Relaxed structures from a DFT study of interstitial H in amorphous In-Ga-Zn oxide (In:Ga:Zn = 1:4:1)

They can include metastable forms and reference structures, such as a clean host or a free molecule. Learned potentials proposed many of the starting structures, and made any amorphous part.

A periodic cell (Ga48HIn12O102Zn12, charge +1), relaxed in r2SCAN:
175
Lattice="12.821 0 0 0 12.821 0 0 0 12.821" pbc="T T T"
O 6.025 4.909 0.133
O 10.898 1.581 0.217
O 11.842 11.361 0.269
Ga 4.363 1.558 0.438
O 6.224 1.797 0.479
O 0.236 7.821 0.526
O 10.407 8.956 0.501
In 3.523 11.133 0.476
O 8.769 3.777 0.582
O 1.312 4.909 0.592
Ga 12.709 1.553 0.653
In 4.519 6.31 0.762
O 2.763 7.398 0.822
Ga 6.934 3.533 0.941
O 10.613 6.227 0.859
Zn 7.653 7.355 0.882
O 3.53 3.044 1.209
O 7.621 9.322 1.161
O 1.657 10.355 1.257
O 3.733 0.176 1.447
Ga 7.397 0.51 1.405
O 0.698 0.181 1.582
Ga 11.501 7.749 1.573
Ga 9.518 5.059 1.754
O 5.893 7.486 1.844
Ga 1.441 8.591 1.83
Ga 9.298 9.715 1.762
Zn 10.055 2.206 1.939
Ga 0.046 11.21 1.873
O 0.003 2.883 2.022
O 4.489 10.203 2.133
Ga 0.518 4.679 2.255
Ga 6.089 9.3 2.257
O 8.281 1.724 2.438
O 8.248 6.196 2.455
O 12.393 9.258 2.477
Zn 2.321 0.782 2.595
O 6.563 3.786 2.739
O 9.404 11.285 2.697
O 6.527 12.372 2.675
O 12.48 6.256 2.777
O 10.395 3.94 2.875
O 4.24 5.508 2.852
Zn 6.26 5.686 3.041
O 11.017 1.044 3.15
Zn 3.494 3.667 3.088
O 10.011 8.509 3.109
Ga 12.507 1.967 3.61
O 1.705 4.376 3.607
O 1.808 8.032 3.586
O 12.156 11.438 3.671
Ga 7.809 11.513 3.729
Zn 5.252 0.575 3.822
O 6.944 9.865 3.842
O 3.666 1.829 3.934
Ga 7.555 2.656 3.857
Ga 3.817 10.416 3.873
Ga 11.302 9.651 4.047
O 1.17 1.026 4.184
In 3.377 6.837 4.215
O 2.037 10.915 4.159
Ga 10.516 12.43 4.19
In 8.734 7.142 4.274
Ga 12.199 6.715 4.512
O 4.382 8.719 4.467
Ga 10.366 4.173 4.736
O 6.574 6.627 4.688
O 10.468 6.081 4.756
O 4.572 11.823 4.798
O 8.769 12.609 4.844
O 6.495 1.626 4.893
O 12.057 3.11 5.009
O 8.62 3.567 5.022
Ga 0.715 12.202 5.04
O 12.191 8.412 5.159
In 1.274 9.318 5.278
Zn 1.077 4.279 5.424
In 6.242 8.755 5.539
O 10.445 10.482 5.512
Ga 2.871 1.514 5.617
O 11.686 0.238 5.704
O 8.28 8.372 5.828
O 2.683 5.786 5.892
O 0.067 5.971 6.154
Ga 6.179 5.807 6.324
O 1.929 0.108 6.414
O 2.305 3.109 6.436
O 5.106 4.319 6.376
O 0.329 10.897 6.357
Zn 5.766 2.474 6.456
Ga 11.537 1.968 6.56
Ga 4.877 11.999 6.607
O 10.492 4.299 6.661
O 2.445 8.351 6.696
In 8.322 0.431 6.836
O 4.385 1.064 6.757
O 9.765 1.9 6.943
O 7.807 5.351 6.93
O 6.685 12.046 6.923
Ga 8.774 3.554 7.041
O 5.361 7.31 7.011
O 5.128 9.973 6.958
Ga 11.358 11.511 6.987
In 9.765 9.037 7.061
Ga 3.459 4.486 7.186
Ga 11.312 5.79 7.263
Ga 1.535 6.803 7.27
Ga 4.083 8.517 7.547
O 7.312 2.406 7.651
O 12.665 2.619 7.812
O 10.041 7.011 7.841
O 9.697 11.985 7.812
Ga 1.292 12.365 8.037
O 11.277 9.962 8.203
O 12.315 12.658 8.267
Zn 1.729 2.537 8.362
O 2.536 5.67 8.386
O 0.391 7.805 8.434
O 8.268 9.651 8.429
Ga 8.59 5.973 8.474
In 6.411 10.795 8.63
O 3.673 3.268 8.743
O 4.467 11.849 8.684
Zn 4.29 1.044 8.78
O 12.138 5.293 8.802
Ga 0.086 9.546 8.918
O 1.524 10.728 8.877
O 8.815 4.192 8.977
O 2.25 0.768 9.21
O 3.806 8.762 9.323
Ga 12.113 3.583 9.4
Ga 7.307 3.059 9.455
Ga 9.282 11.255 9.495
O 7.612 6.901 9.71
O 7.622 12.083 9.72
Ga 11.567 0.508 9.794
O 5.721 1.81 9.895
O 11.05 2.23 10.002
O 1.068 3.509 10.007
Zn 12.419 6.803 9.953
Ga 8.025 8.665 10.017
In 3.245 10.768 10.037
Ga 2.09 5.03 10.054
O 6.129 4.39 10.182
O 6.381 9.459 10.344
Ga 4.562 3.286 10.411
O 10.38 12.237 10.631
Ga 4.875 8.522 10.835
O 9.331 9.755 10.767
O 12.521 9.862 10.813
O 8.108 2.223 10.9
O 1.283 6.446 10.886
O 10.948 7.47 10.947
O 0.108 0.263 11.03
Ga 1.92 0.934 11.094
In 6.96 0.506 11.213
O 10.876 4.629 11.262
Ga 6.691 5.8 11.27
O 3.353 4.499 11.366
O 3.642 1.825 11.546
In 9.873 2.909 11.625
Ga 10.907 9.209 11.56
O 2.199 11.876 11.649
O 5.282 6.983 11.651
Ga 0.305 11.381 11.729
O 3.877 9.749 11.766
Ga 10.106 6.136 11.878
H 5.787 11.226 11.888
O 5.38 12.096 12.027
O 8.262 6.421 12.152
O 1.226 2.145 12.38
Zn 10.233 12.487 12.575
Ga 2.374 3.544 12.671
Ga 1.395 6.614 12.664
O 8.324 12.713 12.814

A periodic cell (Ga48HIn12O102Zn12, charge +1), relaxed in HSE06:
175
Lattice="12.821 0 0 0 12.821 0 0 0 12.821" pbc="T T T"
O 10.899 1.599 0.212
O 6.004 4.939 0.155
O 11.853 11.38 0.265
Ga 4.367 1.526 0.421
O 6.215 1.822 0.496
O 0.24 7.793 0.541
O 10.418 8.981 0.496
In 3.496 11.119 0.485
O 8.743 3.794 0.585
O 1.339 4.896 0.607
Ga 12.709 1.566 0.65
In 4.525 6.353 0.775
O 2.762 7.402 0.805
O 10.575 6.258 0.883
Zn 7.651 7.364 0.903
Ga 6.913 3.555 0.952
O 3.517 2.999 1.211
O 7.631 9.331 1.18
O 1.652 10.349 1.269
O 3.717 0.156 1.426
Ga 7.389 0.536 1.4
O 0.693 0.196 1.581
Ga 11.496 7.758 1.569
Ga 9.498 5.061 1.76
Ga 1.429 8.586 1.835
Ga 9.31 9.717 1.767
Zn 10.053 2.207 1.947
O 5.89 7.511 1.854
Ga 0.048 11.222 1.864
O 12.807 2.885 2.025
O 4.489 10.209 2.138
Ga 0.528 4.669 2.261
Ga 6.095 9.321 2.26
O 8.277 1.735 2.443
O 8.242 6.204 2.473
O 12.392 9.251 2.467
Zn 2.324 0.796 2.587
O 6.56 3.802 2.749
O 9.41 11.277 2.71
O 6.541 12.386 2.673
O 12.488 6.236 2.788
O 10.374 3.944 2.875
O 4.233 5.531 2.856
O 11.015 1.03 3.146
Zn 3.5 3.669 3.074
Zn 6.253 5.701 3.055
O 10.019 8.511 3.107
Ga 12.502 1.953 3.605
O 1.708 4.346 3.608
O 1.825 8.039 3.582
O 12.162 11.427 3.662
Ga 7.812 11.517 3.721
Zn 5.258 0.571 3.837
O 3.657 1.815 3.937
Ga 7.551 2.669 3.856
O 6.926 9.884 3.85
Ga 3.827 10.413 3.882
Ga 11.316 9.645 4.043
O 1.159 1.015 4.179
In 3.377 6.846 4.222
O 2.052 10.905 4.179
Ga 10.518 12.417 4.183
In 8.743 7.146 4.276
Ga 12.196 6.708 4.513
O 4.381 8.717 4.485
Ga 10.358 4.17 4.733
O 6.585 6.633 4.703
O 10.465 6.081 4.754
O 4.58 11.817 4.811
O 6.488 1.645 4.887
O 8.774 12.588 4.852
O 12.04 3.096 4.998
O 8.62 3.562 5.027
Ga 0.721 12.196 5.035
O 12.219 8.408 5.137
In 1.287 9.315 5.279
Zn 1.087 4.28 5.424
In 6.247 8.751 5.537
O 10.46 10.464 5.512
Ga 2.877 1.508 5.62
O 11.68 0.223 5.696
O 8.286 8.39 5.805
O 2.682 5.797 5.891
O 0.062 5.969 6.159
Ga 6.179 5.814 6.333
O 0.339 10.896 6.348
O 1.919 0.117 6.415
O 2.317 3.109 6.434
O 5.106 4.33 6.386
Ga 11.53 1.953 6.535
Zn 5.773 2.477 6.465
Ga 4.894 12.001 6.611
O 10.487 4.298 6.653
O 2.442 8.355 6.709
In 8.343 0.419 6.833
O 4.385 1.058 6.762
O 9.765 1.895 6.938
O 7.798 5.347 6.94
Ga 8.774 3.55 7.042
O 5.361 7.319 7.01
O 5.149 9.975 6.96
Ga 11.365 11.496 6.979
O 6.689 12.074 6.955
In 9.755 9.041 7.057
Ga 3.459 4.488 7.184
Ga 11.304 5.785 7.258
Ga 1.534 6.805 7.276
Ga 4.089 8.53 7.545
O 7.319 2.407 7.658
O 12.67 2.588 7.78
O 10.033 7.01 7.818
O 9.702 11.97 7.81
Ga 1.283 12.356 8.031
O 11.287 9.943 8.178
Zn 1.748 2.519 8.347
O 12.309 12.647 8.264
O 2.527 5.661 8.381
O 8.262 9.651 8.413
Ga 8.593 5.969 8.472
O 0.395 7.789 8.456
In 6.417 10.801 8.633
O 3.684 3.273 8.739
O 4.47 11.834 8.689
Zn 4.298 1.028 8.789
O 12.093 5.273 8.807
Ga 0.083 9.532 8.918
O 1.515 10.722 8.876
O 8.813 4.193 8.968
O 2.25 0.753 9.206
Ga 12.131 3.55 9.343
O 3.809 8.774 9.322
Ga 7.314 3.064 9.457
Ga 9.285 11.256 9.494
O 7.631 6.899 9.711
O 7.627 12.067 9.732
Ga 11.565 0.512 9.784
O 5.727 1.812 9.901
O 11.062 2.237 10.003
O 1.071 3.499 9.967
Ga 2.094 5.012 10.049
Zn 12.411 6.767 9.968
Ga 8.023 8.665 9.994
In 3.234 10.768 10.027
O 6.14 4.382 10.211
O 6.385 9.453 10.319
Ga 4.566 3.28 10.404
O 10.383 12.242 10.623
O 9.338 9.745 10.737
Ga 4.88 8.539 10.829
O 12.507 9.862 10.807
O 8.128 2.217 10.887
O 1.274 6.407 10.899
O 0.11 0.259 11.009
O 10.944 7.46 10.961
Ga 1.917 0.924 11.09
In 6.986 0.51 11.204
O 10.84 4.644 11.31
Ga 6.675 5.809 11.285
O 3.347 4.472 11.355
O 3.635 1.813 11.541
Ga 10.899 9.199 11.548
In 9.875 2.92 11.622
O 5.272 7 11.65
O 2.184 11.861 11.64
Ga 0.289 11.384 11.71
O 3.913 9.795 11.753
Ga 10.078 6.15 11.901
H 5.792 11.275 11.928
O 5.407 12.153 12.044
O 8.238 6.441 12.159
O 1.217 2.147 12.362
Zn 10.236 12.51 12.566
Ga 2.384 3.525 12.672
Ga 1.398 6.594 12.672
O 8.325 12.737 12.819

A periodic cell (Ga48HIn12O102Zn12, charge -1), relaxed in r2SCAN:
175
Lattice="12.821 0 0 0 12.821 0 0 0 12.821" pbc="T T T"
O 10.877 1.545 0.197
O 6.05 4.934 0.162
O 11.884 11.311 0.25
Ga 4.501 1.269 0.385
O 0.298 7.762 0.533
In 3.666 11.182 0.45
Ga 12.702 1.569 0.555
O 6.293 1.88 0.581
O 8.796 3.762 0.579
O 1.473 4.87 0.646
O 10.431 8.869 0.57
In 4.56 6.342 0.752
O 2.817 7.422 0.802
O 10.702 6.144 0.865
Zn 7.728 7.358 0.885
Ga 6.96 3.565 0.972
O 7.704 9.309 1.19
O 3.465 2.768 1.31
O 1.719 10.379 1.255
Ga 7.418 0.517 1.375
O 0.72 0.221 1.471
Ga 11.583 7.681 1.595
O 3.819 0.107 1.718
Ga 9.551 5.028 1.761
Ga 1.498 8.617 1.806
Ga 9.37 9.687 1.835
Ga 0.122 11.26 1.832
Zn 10.061 2.168 1.922
O 5.959 7.474 1.855
O 12.748 2.903 1.963
O 4.535 10.131 2.117
Ga 0.565 4.649 2.244
Ga 6.157 9.296 2.25
Zn 2.322 0.988 2.463
O 8.321 1.665 2.48
O 8.327 6.218 2.459
O 12.448 9.212 2.468
O 6.563 12.331 2.625
O 6.65 3.84 2.774
O 4.263 5.518 2.849
O 12.53 6.233 2.804
O 9.449 11.269 2.755
O 10.367 3.899 2.906
Zn 6.3 5.72 3.039
Zn 3.528 3.679 3.072
O 10.987 0.993 3.161
O 10.08 8.504 3.183
Ga 12.457 1.977 3.557
O 1.703 4.324 3.627
O 1.889 8.074 3.568
O 12.242 11.429 3.648
Zn 5.172 0.559 3.685
Ga 7.799 11.513 3.72
O 7 9.827 3.846
Ga 3.883 10.441 3.839
Ga 7.574 2.627 3.857
O 1.147 1.062 4.018
O 3.693 1.923 4
Ga 11.426 9.637 4.049
In 3.429 6.863 4.231
O 2.129 10.973 4.195
Ga 10.506 12.368 4.215
In 8.791 7.138 4.296
Ga 12.256 6.713 4.541
O 4.408 8.748 4.532
O 6.636 6.624 4.702
O 6.466 1.578 4.814
Ga 10.367 4.153 4.758
O 10.523 6.071 4.77
O 4.734 11.782 4.769
O 8.741 12.513 4.927
O 12.035 3.082 5.003
O 8.615 3.544 5.043
Ga 0.741 12.29 4.987
O 12.323 8.416 5.178
In 1.4 9.366 5.291
Zn 1.064 4.28 5.439
O 10.582 10.479 5.522
Ga 2.861 1.627 5.614
In 6.296 8.729 5.557
O 11.68 0.203 5.679
O 8.343 8.379 5.844
O 2.699 5.832 5.894
O 0.086 5.955 6.19
Ga 6.195 5.777 6.324
O 1.67 0.457 6.366
Zn 5.775 2.444 6.372
O 5.104 4.304 6.36
O 0.503 10.968 6.399
O 2.292 3.194 6.503
Ga 11.533 1.907 6.554
Ga 4.728 11.985 6.596
O 4.337 1.136 6.742
O 10.468 4.296 6.672
O 2.483 8.387 6.757
In 8.281 0.37 6.903
O 9.749 1.847 6.923
Ga 8.773 3.502 7.046
O 7.812 5.317 6.95
O 5.341 7.255 6.987
Ga 11.46 11.531 7.027
In 9.825 9.05 7.071
O 5.343 9.905 7.055
Ga 3.475 4.524 7.216
O 6.473 12.24 7.202
Ga 11.325 5.766 7.276
Ga 1.571 6.833 7.291
O 7.291 2.383 7.631
Ga 4.15 8.547 7.569
O 3.349 11.504 7.735
O 12.587 2.677 7.787
O 10.051 6.997 7.837
O 9.733 11.945 7.803
Ga 1.533 12.139 7.863
O 11.336 9.959 8.212
O 12.461 12.665 8.224
Zn 1.62 2.436 8.302
O 2.559 5.706 8.407
Ga 8.632 5.911 8.481
O 0.396 7.78 8.464
O 8.345 9.641 8.463
Zn 4.196 1.283 8.686
In 6.444 10.761 8.723
O 3.698 3.359 8.801
O 12.071 5.282 8.849
O 8.816 4.12 8.986
Ga 0.085 9.495 9.036
O 2.321 0.796 9.22
O 1.358 10.78 9.209
O 3.852 8.745 9.34
Ga 12.084 3.567 9.435
Ga 7.286 2.979 9.456
Ga 9.353 11.202 9.505
Ga 11.676 0.446 9.75
O 7.681 6.841 9.728
H 4.972 11.624 9.746
O 7.711 12.046 9.763
O 5.673 1.772 9.87
O 1.072 3.493 9.932
In 3.312 10.808 9.937
O 11.075 2.151 10
Zn 12.458 6.766 9.99
Ga 8.106 8.606 10.033
Ga 2.138 4.97 10.053
O 6.182 4.347 10.241
O 6.474 9.361 10.364
Ga 4.59 3.299 10.475
O 10.487 12.166 10.599
O 9.389 9.701 10.805
O 8.069 2.097 10.877
O 1.298 6.369 10.908
Ga 4.91 8.563 10.873
O 12.528 9.755 10.92
O 10.966 7.406 10.982
O 0.131 0.249 11.073
Ga 1.94 0.939 11.078
In 6.874 0.368 11.241
O 10.869 4.523 11.259
Ga 6.73 5.798 11.284
O 3.396 4.545 11.412
O 3.611 1.96 11.619
In 9.828 2.807 11.585
Ga 10.932 9.141 11.641
O 5.334 6.996 11.656
Ga 0.39 11.339 11.692
O 2.264 11.92 11.677
O 3.887 9.773 11.756
Ga 10.15 6.05 11.893
O 8.314 6.386 12.175
O 1.185 2.213 12.292
O 5.228 12.537 12.356
Zn 10.271 12.433 12.533
Ga 2.51 3.429 12.691
Ga 1.472 6.557 12.68
O 8.364 12.689 12.805

A periodic cell (Ga48HIn12O102Zn12, charge -1), relaxed in HSE06:
175
Lattice="12.821 0 0 0 12.821 0 0 0 12.821" pbc="T T T"
O 10.877 1.565 0.194
O 6.032 4.957 0.185
O 11.897 11.33 0.251
Ga 4.501 1.256 0.371
In 3.662 11.177 0.443
O 0.304 7.744 0.54
Ga 12.701 1.588 0.554
O 6.276 1.897 0.6
O 8.771 3.781 0.583
O 10.444 8.895 0.565
O 1.474 4.86 0.651
In 4.567 6.376 0.77
O 2.815 7.413 0.795
O 10.666 6.173 0.884
Zn 7.725 7.363 0.907
Ga 6.944 3.581 0.984
O 7.712 9.315 1.209
O 3.445 2.755 1.312
O 1.715 10.377 1.263
Ga 7.407 0.539 1.376
O 0.716 0.243 1.47
Ga 11.583 7.686 1.588
O 3.792 0.095 1.67
Ga 9.532 5.031 1.767
Ga 1.485 8.616 1.809
Ga 9.38 9.687 1.839
Ga 0.135 11.286 1.825
Zn 10.064 2.167 1.935
O 5.956 7.495 1.866
O 12.736 2.905 1.969
O 4.542 10.145 2.119
Ga 0.568 4.643 2.248
Ga 6.161 9.312 2.256
Zn 2.332 1.005 2.455
O 8.314 1.685 2.478
O 8.322 6.225 2.479
O 12.447 9.189 2.467
O 6.574 12.354 2.639
O 6.645 3.853 2.784
O 12.531 6.217 2.812
O 9.453 11.262 2.765
O 10.351 3.905 2.905
O 4.262 5.541 2.865
Zn 3.533 3.683 3.063
Zn 6.297 5.733 3.057
O 10.989 0.979 3.162
O 10.08 8.508 3.184
Ga 12.459 1.96 3.554
O 1.706 4.304 3.622
O 1.903 8.079 3.565
O 12.253 11.417 3.635
Zn 5.196 0.566 3.728
Ga 7.806 11.516 3.717
Ga 3.891 10.44 3.843
Ga 7.576 2.644 3.857
O 6.983 9.848 3.855
O 1.145 1.048 4.015
O 3.693 1.913 4.001
Ga 11.435 9.633 4.042
In 3.427 6.874 4.239
O 2.139 10.958 4.207
Ga 10.512 12.354 4.217
In 8.801 7.145 4.301
Ga 12.248 6.712 4.538
O 4.414 8.746 4.535
O 6.652 6.631 4.719
O 6.477 1.605 4.826
Ga 10.363 4.151 4.755
O 10.519 6.071 4.772
O 4.726 11.784 4.781
O 8.748 12.501 4.931
O 12.017 3.069 4.99
O 8.617 3.548 5.048
Ga 0.754 12.281 4.983
O 12.34 8.414 5.162
In 1.405 9.36 5.289
Zn 1.096 4.302 5.436
O 10.594 10.476 5.515
Ga 2.874 1.62 5.619
In 6.3 8.73 5.556
O 11.683 0.192 5.676
O 8.348 8.402 5.824
O 2.693 5.835 5.89
O 0.081 5.958 6.19
Ga 6.197 5.786 6.333
O 1.686 0.445 6.36
Zn 5.784 2.457 6.391
O 5.104 4.319 6.372
O 0.513 10.965 6.388
Ga 11.52 1.903 6.523
O 2.303 3.19 6.501
Ga 4.738 11.989 6.603
O 4.348 1.138 6.748
O 10.466 4.292 6.666
O 2.482 8.383 6.755
In 8.293 0.359 6.896
O 9.743 1.84 6.914
Ga 8.772 3.498 7.049
O 7.801 5.311 6.965
O 5.34 7.265 6.981
Ga 11.468 11.522 7.023
In 9.815 9.058 7.067
O 5.353 9.904 7.054
Ga 3.477 4.52 7.222
O 6.485 12.238 7.207
Ga 11.316 5.764 7.268
Ga 1.569 6.834 7.297
O 7.3 2.379 7.644
Ga 4.151 8.555 7.563
O 3.362 11.511 7.741
O 12.582 2.639 7.765
O 10.041 6.996 7.813
O 9.735 11.937 7.804
Ga 1.538 12.124 7.854
O 11.347 9.939 8.181
O 12.465 12.638 8.229
Zn 1.622 2.417 8.285
O 2.554 5.698 8.402
Ga 8.635 5.907 8.481
O 0.399 7.765 8.482
O 8.339 9.644 8.451
Zn 4.198 1.276 8.697
In 6.442 10.761 8.721
O 3.71 3.36 8.801
O 12.025 5.263 8.851
O 8.813 4.118 8.98
Ga 0.082 9.485 9.03
O 2.324 0.791 9.222
O 1.372 10.752 9.185
O 3.857 8.748 9.335
Ga 12.094 3.539 9.384
Ga 7.292 2.979 9.465
Ga 9.346 11.208 9.507
Ga 11.676 0.447 9.742
O 7.699 6.84 9.732
H 4.965 11.621 9.744
O 7.701 12.027 9.777
O 5.679 1.777 9.881
O 1.071 3.49 9.892
In 3.308 10.798 9.931
O 11.086 2.155 10.005
Ga 2.14 4.955 10.046
Zn 12.45 6.733 9.999
Ga 8.101 8.607 10.013
O 6.191 4.34 10.271
O 6.471 9.352 10.341
Ga 4.592 3.294 10.474
O 10.48 12.177 10.592
O 9.395 9.692 10.778
O 8.084 2.09 10.875
O 1.292 6.337 10.917
Ga 4.91 8.567 10.866
O 12.514 9.766 10.908
O 10.966 7.399 10.996
O 0.134 0.243 11.056
Ga 1.939 0.928 11.075
In 6.89 0.367 11.243
O 10.828 4.539 11.295
Ga 6.717 5.803 11.3
O 3.387 4.519 11.402
O 3.607 1.947 11.62
In 9.829 2.818 11.582
Ga 10.926 9.136 11.629
O 5.325 7.005 11.659
O 3.899 9.785 11.747
Ga 0.381 11.342 11.687
O 2.254 11.906 11.666
Ga 10.123 6.065 11.913
O 8.291 6.406 12.182
O 1.178 2.214 12.274
O 5.254 12.539 12.351
Zn 10.273 12.457 12.526
Ga 2.507 3.417 12.69
Ga 1.475 6.541 12.683
O 8.36 12.705 12.816

A periodic cell (Ga48HIn12O102Zn12, charge +1), relaxed in r2SCAN:
175
Lattice="12.821 0 0 0 12.821 0 0 0 12.821" pbc="T T T"
Ga 4.46 1.238 0.168
O 10.847 1.58 0.189
O 6.004 4.908 0.206
O 11.835 11.372 0.269
O 6.242 1.82 0.548
O 0.254 7.774 0.519
O 10.432 8.954 0.493
In 3.561 11.103 0.497
Ga 12.656 1.597 0.599
O 8.733 3.734 0.631
O 1.435 4.858 0.595
In 4.536 6.359 0.788
O 2.766 7.403 0.836
O 10.582 6.237 0.907
Zn 7.643 7.35 0.919
Ga 6.893 3.527 1.021
O 3.386 2.71 1.229
O 7.655 9.312 1.208
O 1.669 10.357 1.271
Ga 7.446 0.528 1.361
O 3.773 0.116 1.539
O 0.717 0.235 1.479
Ga 11.525 7.732 1.567
Ga 9.492 5.04 1.769
Ga 1.443 8.586 1.829
Ga 9.34 9.718 1.759
Ga 0.098 11.27 1.842
Zn 10.025 2.211 1.934
O 5.901 7.504 1.897
O 12.789 2.902 1.986
Ga 0.58 4.665 2.232
O 4.507 10.169 2.159
Zn 2.281 1.13 2.346
Ga 6.126 9.311 2.299
O 8.299 1.638 2.521
O 8.213 6.16 2.482
O 12.407 9.218 2.466
O 6.575 12.325 2.577
O 9.441 11.293 2.697
O 6.532 3.698 2.848
O 4.263 5.498 2.841
O 12.523 6.225 2.788
O 10.347 3.918 2.898
Zn 3.556 3.657 3.007
O 11.039 1.016 3.083
Zn 6.275 5.634 3.095
O 10.019 8.517 3.116
Zn 4.929 0.421 3.16
Ga 12.494 1.977 3.579
O 1.741 4.304 3.586
O 1.864 8.055 3.584
O 12.22 11.438 3.628
Ga 7.835 11.524 3.7
O 3.731 1.862 3.897
Ga 7.505 2.505 3.93
O 6.952 9.893 3.897
Ga 3.839 10.396 3.897
Ga 11.353 9.637 4.026
O 1.204 1.067 4.082
Ga 10.532 12.415 4.143
In 3.421 6.85 4.213
O 2.085 10.903 4.19
In 8.719 7.182 4.259
Ga 12.178 6.692 4.511
O 4.399 8.737 4.552
O 4.649 11.905 4.578
Ga 10.312 4.155 4.742
O 10.436 6.076 4.724
O 6.579 6.657 4.699
O 8.779 12.624 4.842
O 6.408 1.474 5.009
O 12.03 3.103 4.987
Ga 0.786 12.222 4.95
O 8.597 3.42 5.08
O 12.226 8.398 5.154
In 1.313 9.31 5.295
Zn 1.071 4.293 5.387
Ga 2.862 1.563 5.524
O 10.482 10.489 5.466
O 11.686 0.237 5.642
In 6.239 8.81 5.641
O 8.275 8.373 5.85
O 2.656 5.82 5.867
Ga 5.506 12.814 5.857
O 0.047 5.953 6.16
O 1.914 0.191 6.345
O 5.088 4.394 6.294
Ga 6.212 5.844 6.333
O 0.384 10.947 6.325
O 2.324 3.143 6.383
Ga 11.581 1.935 6.52
Zn 5.791 2.649 6.535
O 10.469 4.316 6.646
O 4.399 1.185 6.769
O 2.435 8.365 6.761
In 8.448 0.42 6.883
Ga 11.403 11.493 6.93
O 6.738 12.107 6.931
O 7.803 5.309 6.966
O 9.844 1.897 7.062
Ga 8.804 3.528 7.095
Ga 3.45 4.532 7.144
O 5.348 7.28 7.053
In 9.767 9.038 7.055
O 5.135 9.931 7.115
Ga 11.306 5.786 7.277
Ga 1.518 6.807 7.268
Ga 4.083 8.49 7.623
O 7.336 2.384 7.67
O 12.719 2.611 7.742
O 10.033 7.006 7.846
O 9.754 11.938 7.807
Ga 1.288 12.334 7.934
O 11.312 9.937 8.134
O 12.318 12.672 8.196
Zn 1.794 2.519 8.283
O 2.532 5.685 8.372
O 8.263 9.684 8.405
Ga 8.601 5.949 8.501
O 0.358 7.752 8.457
In 6.314 10.827 8.595
O 3.717 3.308 8.675
Zn 4.284 0.998 8.753
O 12.082 5.25 8.826
O 1.503 10.694 8.812
Ga 0.068 9.497 8.909
O 8.823 4.168 9.018
O 2.26 0.729 9.125
Ga 12.176 3.518 9.326
O 3.741 8.666 9.409
Ga 7.304 3.026 9.486
Ga 9.247 11.22 9.473
O 4.585 11.898 9.562
O 7.602 12.09 9.646
Ga 11.522 0.487 9.714
O 7.64 6.884 9.737
O 5.699 1.819 9.879
O 1.127 3.485 9.921
O 11.075 2.227 9.979
Ga 2.114 5.025 10.045
Zn 12.404 6.736 9.992
Ga 8.005 8.665 9.97
O 6.157 4.381 10.218
In 3.03 10.56 10.162
O 6.372 9.442 10.286
Ga 4.557 3.311 10.361
H 4.817 12.164 10.535
O 10.354 12.225 10.59
O 9.325 9.733 10.743
O 12.514 9.849 10.798
O 0.082 0.219 10.921
O 8.119 2.145 10.887
O 1.277 6.41 10.897
Ga 4.915 8.533 10.875
Ga 1.849 0.934 11.006
O 10.934 7.445 10.958
In 6.963 0.425 11.214
Ga 6.698 5.782 11.316
O 3.382 4.515 11.354
O 10.868 4.629 11.352
O 3.507 1.923 11.482
Ga 10.895 9.186 11.544
In 9.856 2.913 11.588
O 5.325 6.994 11.693
Ga 0.262 11.391 11.717
O 2.144 11.864 11.678
Ga 10.088 6.137 11.92
O 3.858 9.674 11.854
O 5.135 12.515 12.052
O 8.251 6.392 12.205
O 1.11 2.173 12.259
Zn 10.24 12.489 12.534
Ga 2.436 3.418 12.614
Ga 1.43 6.565 12.677
O 8.333 12.664 12.784
